Relaxed crystal structures

Cs2ZnCl4 (P21/m), relaxed in r2SCAN+rVV10:
{"group": "P2_1/m", "cell": {"a": 6.851, "b": 7.178, "c": 9.809, "beta": 110.72}, "sites": [["Cs", "2e", 0.1962, 0.25, 0.0269], ["Cs", "2e", 0.3542, 0.25, 0.6054], ["Zn", "2e", 0.8343, 0.25, 0.2354], ["Cl", "2e", 0.5993, 0.25, 0.3474], ["Cl", "2e", 0.6701, 0.25, 0.9848], ["Cl", "4f", 0.0417, 0.5034, 0.2935]]}

Cs2ZnI4 (P21/m), relaxed in r2SCAN+rVV10:
{"group": "P2_1/m", "cell": {"a": 7.639, "b": 8.119, "c": 10.833, "beta": 110.11}, "sites": [["Cs", "2e", 0.1952, 0.25, 0.0322], ["Cs", "2e", 0.3275, 0.25, 0.6002], ["Zn", "2e", 0.8275, 0.25, 0.2269], ["I", "2e", 0.5929, 0.25, 0.3529], ["I", "2e", 0.658, 0.25, 0.968], ["I", "4f", 0.0425, 0.5074, 0.2898]]}

Na2ZnCl4 (Fd-3m), relaxed in r2SCAN+rVV10:
{"group": "Fd-3m", "origin": 2, "cell": {"a": 10.855}, "sites": [["Na", "16d", 0.5, 0.5, 0.5], ["Zn", "8a", 0.125, 0.125, 0.125], ["Cl", "32e", 0.2464, 0.2464, 0.2464]]}
